Relaxed structures: R-3m Sb(0001) on C2/c CaAl4O7(110)

7 cells of Sb(0001) on 3 of CaAl4O7(110), with [10-10] along [1-10]; the film is strained by +4.7% and +3.9% in the plane and −5.9% along its normal. The learned potential PET-MAD placed the film on the substrate, for up to three pairs of terminations. DFT then relaxed up to 6 Å on each side of the interface, with the rest of the substrate held and the rest of the film rigid, and the same atoms of each slab alone.

The interface (Al72Ca18O126Sb56), relaxed in r2SCAN+rVV10:
272
Lattice="-1.8391 7.5744 0 -16.323 0 0 0 0 48" pbc="T T F"
O -13.621 5.923 6.622
O -8.18 5.923 6.622
O -2.739 5.923 6.622
Al -12.182 5.222 7.102
Al -6.741 5.222 7.102
Al -1.3 5.222 7.102
O -14.224 1.911 7.247
O -8.783 1.911 7.247
O -3.342 1.911 7.247
O -16.401 6.343 7.381
O -10.96 6.343 7.381
O -5.519 6.343 7.381
Ca -15.939 0.714 7.573
Ca -10.498 0.714 7.573
Ca -5.057 0.714 7.573
Al -14.777 6.052 7.933
Al -9.336 6.052 7.933
Al -3.895 6.052 7.933
O -12.134 3.77 8.013
O -6.693 3.77 8.013
O -1.252 3.77 8.013
Al -13.756 2.975 8.46
Al -8.315 2.975 8.46
Al -2.874 2.975 8.46
O -14.863 4.41 8.718
O -9.422 4.41 8.718
O -3.981 4.41 8.718
O -14.059 7.305 8.896
O -8.618 7.305 8.896
O -3.177 7.305 8.896
Al -16.39 3.699 9.377
Al -10.949 3.699 9.377
Al -5.508 3.699 9.377
O -16.009 2.017 9.605
O -10.568 2.017 9.605
O -5.127 2.017 9.605
O -13.271 2.376 10.061
O -7.83 2.376 10.061
O -2.389 2.376 10.061
Al -12.716 0.711 10.232
Al -7.275 0.711 10.232
Al -1.834 0.711 10.232
O -16.913 4.668 10.692
O -11.472 4.668 10.692
O -6.031 4.668 10.692
O -16.127 7.552 10.775
O -10.686 7.552 10.775
O -5.245 7.552 10.775
Al -15.438 1.298 11.099
Al -9.997 1.298 11.099
Al -4.556 1.298 11.099
O -11.574 0.564 11.607
O -6.133 0.564 11.607
O -0.692 0.564 11.607
Al -16.23 5.973 11.605
Al -10.789 5.973 11.605
Al -5.347 5.973 11.605
Ca -13.2 3.783 12.02
Ca -7.759 3.783 12.02
Ca -2.318 3.783 12.02
O -14.619 5.653 12.199
O -9.178 5.653 12.199
O -3.737 5.653 12.199
O -14.928 2.272 12.421
O -9.487 2.272 12.421
O -4.046 2.272 12.421
Al -13.513 6.856 12.851
Al -8.072 6.856 12.851
Al -2.631 6.856 12.851
O -17.34 6.198 12.955
O -11.899 6.198 12.955
O -6.458 6.198 12.955
O -11.781 3.363 13.851
O -6.34 3.363 13.851
O -0.899 3.363 13.851
Al -15.608 2.705 13.955
Al -10.167 2.705 13.955
Al -4.726 2.705 13.955
O -14.193 7.289 14.384
O -8.752 7.289 14.384
O -3.311 7.289 14.384
O -14.501 3.908 14.606
O -9.06 3.908 14.606
O -3.619 3.908 14.606
Ca -15.921 5.778 14.786
Ca -10.479 5.778 14.786
Ca -5.038 5.778 14.786
O -15.715 1.424 15.201
O -10.274 1.424 15.201
O -4.833 1.424 15.201
Al -12.887 3.602 15.198
Al -7.446 3.602 15.198
Al -2.005 3.602 15.198
Al -11.842 0.691 15.709
Al -6.401 0.691 15.709
Al -0.96 0.691 15.709
O -12.994 2.015 16.02
O -7.553 2.015 16.02
O -2.112 2.015 16.02
O -12.207 4.92 16.093
O -6.766 4.92 16.093
O -1.325 4.92 16.093
Al -14.563 1.302 16.555
Al -9.122 1.302 16.555
Al -3.681 1.302 16.555
O -15.921 7.202 16.761
O -10.479 7.202 16.761
O -5.038 7.202 16.761
O -13.2 7.543 17.232
O -7.759 7.543 17.232
O -2.318 7.543 17.232
Al -12.718 5.869 17.437
Al -7.277 5.869 17.437
Al -1.837 5.869 17.437
O -15.074 2.251 17.9
O -9.633 2.251 17.9
O -4.192 2.251 17.9
O -14.287 5.156 17.973
O -8.846 5.156 17.973
O -3.405 5.156 17.973
Al -15.439 6.48 18.284
Al -9.998 6.48 18.284
Al -4.557 6.48 18.284
Al -14.394 3.569 18.795
Al -8.953 3.569 18.795
Al -3.512 3.569 18.795
O -17.007 5.747 18.792
O -11.566 5.747 18.792
O -6.125 5.747 18.792
Ca -11.361 1.393 19.207
Ca -5.92 1.393 19.207
Ca -0.479 1.393 19.207
O -12.78 3.262 19.386
O -7.339 3.262 19.386
O -1.898 3.262 19.386
O -14.928 7.456 19.609
O -9.487 7.456 19.609
O -4.046 7.456 19.609
Al -17.114 4.465 20.038
Al -11.674 4.465 20.038
Al -6.233 4.465 20.038
O -15.501 3.808 20.142
O -10.06 3.808 20.142
O -4.619 3.808 20.142
O -15.383 0.973 21.038
O -9.942 0.973 21.038
O -4.501 0.973 21.038
Al -13.769 0.315 21.142
Al -8.328 0.315 21.142
Al -2.887 0.315 21.142
O -12.353 4.899 21.571
O -6.912 4.899 21.571
O -1.471 4.899 21.571
O -12.662 1.518 21.794
O -7.221 1.518 21.794
O -1.78 1.518 21.794
Ca -14.081 3.388 21.973
Ca -8.64 3.388 21.973
Ca -3.199 3.388 21.973
O -15.695 6.553 22.325
Al -16.484 1.224 22.392
Al -11.048 1.207 22.388
Al -5.608 1.223 22.388
O -10.239 6.579 22.357
O -4.804 6.597 22.372
Al -17.273 5.87 22.889
Al -11.809 5.87 22.88
Al -6.376 5.886 22.874
O -12.978 7.174 23.169
O -7.527 7.201 23.193
O -2.082 7.212 23.214
O -15.81 2.539 23.298
O -10.368 2.53 23.282
O -4.968 2.562 23.287
Al -14.54 6.426 23.674
Al -9.092 6.479 23.721
Al -3.657 6.514 23.744
O -14.065 4.771 23.972
O -8.639 4.812 24.001
O -3.167 4.854 23.973
O -16.768 5.157 24.406
O -11.352 5.152 24.406
O -5.94 5.183 24.412
Al -10.889 3.477 24.628
Al -5.488 3.509 24.634
Al -16.329 3.478 24.653
O -15.099 7.399 24.957
O -9.624 7.453 25.024
O -4.227 7.465 25.061
O -12.456 2.764 25.18
O -1.594 2.813 25.183
O -7.039 2.832 25.272
Al -13.581 4.106 25.529
Al -2.716 4.168 25.534
Al -8.189 4.169 25.582
Al -12.548 1.103 25.88
Al -7.155 1.174 25.998
Al -1.738 1.213 25.996
O -15.173 3.375 26.048
O -9.766 3.398 26.028
O -4.33 3.48 25.983
O -10.891 0.796 26.28
Ca -16.835 6.634 26.267
Ca -11.348 6.593 26.31
Ca -6.002 6.648 26.263
O -16.404 0.869 26.397
O -5.494 0.884 26.432
O -12.985 5.09 26.839
O -2.109 5.126 26.862
O -7.714 5.23 26.898
O -13.718 1.151 27.145
Al -15.24 1.933 27.107
Al -9.881 1.962 27.079
Al -4.498 2.134 27.134
O -2.915 1.478 27.247
O -8.345 1.231 27.253
Sb -8.948 5.87 28.549
Sb -13.897 5.262 28.781
Sb -1.916 4.188 28.863
Sb -6.027 2.848 29.271
Sb -4.853 7.099 29.326
Sb -10.867 2.008 29.53
Sb -15.391 1.116 29.659
Sb -5.616 0.163 30.439
Sb -11.995 6.86 30.352
Sb -16.563 5.984 30.528
Sb -8.866 3.751 30.612
Sb -13.415 2.933 30.74
Sb -4.237 4.603 30.681
Sb -1.592 1.585 30.835
Sb -12.563 0.082 32.742
Sb -2.462 6.632 32.735
Sb -8.199 1.167 32.814
Sb -11.277 4.454 32.781
Sb -6.881 5.492 32.843
Sb -3.824 2.207 32.9
Sb -15.737 3.359 32.879
Sb -15.124 0.795 34.258
Sb -10.723 1.877 34.258
Sb -6.322 2.959 34.258
Sb -1.921 4.041 34.258
Sb -13.843 5.123 34.258
Sb -9.443 6.205 34.258
Sb -5.042 7.287 34.258
Sb -5.707 0.436 36.367
Sb -1.306 1.519 36.367
Sb -13.228 2.601 36.367
Sb -8.827 3.683 36.367
Sb -4.426 4.765 36.367
Sb -16.348 5.847 36.367
Sb -11.947 6.929 36.367
Sb -12.618 0.07 37.783
Sb -8.217 1.152 37.783
Sb -3.816 2.234 37.783
Sb -15.738 3.316 37.783
Sb -11.337 4.399 37.783
Sb -6.936 5.481 37.783
Sb -2.535 6.563 37.783
Sb -15.128 0.779 40.018
Sb -10.727 1.862 40.018
Sb -6.326 2.943 40.018
Sb -1.925 4.026 40.018
Sb -13.847 5.108 40.018
Sb -9.447 6.19 40.018
Sb -5.046 7.272 40.018
Sb -5.711 0.417 41.435
Sb -1.31 1.499 41.435
Sb -13.232 2.581 41.435
Sb -8.831 3.663 41.435
Sb -4.43 4.745 41.435
Sb -16.352 5.827 41.435
Sb -11.951 6.909 41.435

The strained slab of R-3m Sb(0001) alone (Sb56), relaxed in r2SCAN+rVV10:
56
Lattice="-1.8391 7.5744 0 -16.323 0 0 0 0 25.6" pbc="T T F"
Sb -15.129 0.855 6.654
Sb -10.728 1.937 6.654
Sb -6.327 3.019 6.654
Sb -1.926 4.101 6.654
Sb -13.848 5.183 6.654
Sb -9.447 6.266 6.654
Sb -5.046 7.348 6.654
Sb -5.712 0.481 8.11
Sb -1.311 1.563 8.11
Sb -13.233 2.645 8.11
Sb -8.832 3.727 8.11
Sb -4.431 4.809 8.11
Sb -16.353 5.891 8.11
Sb -11.952 6.973 8.11
Sb -12.618 0.114 10.313
Sb -8.217 1.196 10.313
Sb -3.816 2.278 10.313
Sb -15.738 3.36 10.313
Sb -11.337 4.442 10.313
Sb -6.936 5.524 10.313
Sb -2.535 6.606 10.313
Sb -15.123 0.821 11.747
Sb -10.722 1.903 11.747
Sb -6.321 2.985 11.747
Sb -1.92 4.067 11.747
Sb -13.842 5.149 11.747
Sb -9.441 6.231 11.747
Sb -5.04 7.313 11.747
Sb -5.706 0.462 13.856
Sb -1.305 1.544 13.856
Sb -13.227 2.627 13.856
Sb -8.826 3.709 13.856
Sb -4.425 4.791 13.856
Sb -16.347 5.873 13.856
Sb -11.946 6.955 13.856
Sb -12.617 0.096 15.271
Sb -8.216 1.178 15.271
Sb -3.815 2.26 15.271
Sb -15.737 3.342 15.271
Sb -11.336 4.424 15.271
Sb -6.935 5.506 15.271
Sb -2.534 6.589 15.271
Sb -15.127 0.805 17.506
Sb -10.726 1.887 17.506
Sb -6.325 2.969 17.506
Sb -1.924 4.051 17.506
Sb -13.846 5.134 17.506
Sb -9.445 6.216 17.506
Sb -5.044 7.298 17.506
Sb -5.71 0.442 18.924
Sb -1.308 1.524 18.924
Sb -13.23 2.607 18.924
Sb -8.829 3.689 18.924
Sb -4.429 4.771 18.924
Sb -16.35 5.853 18.924
Sb -11.95 6.935 18.924
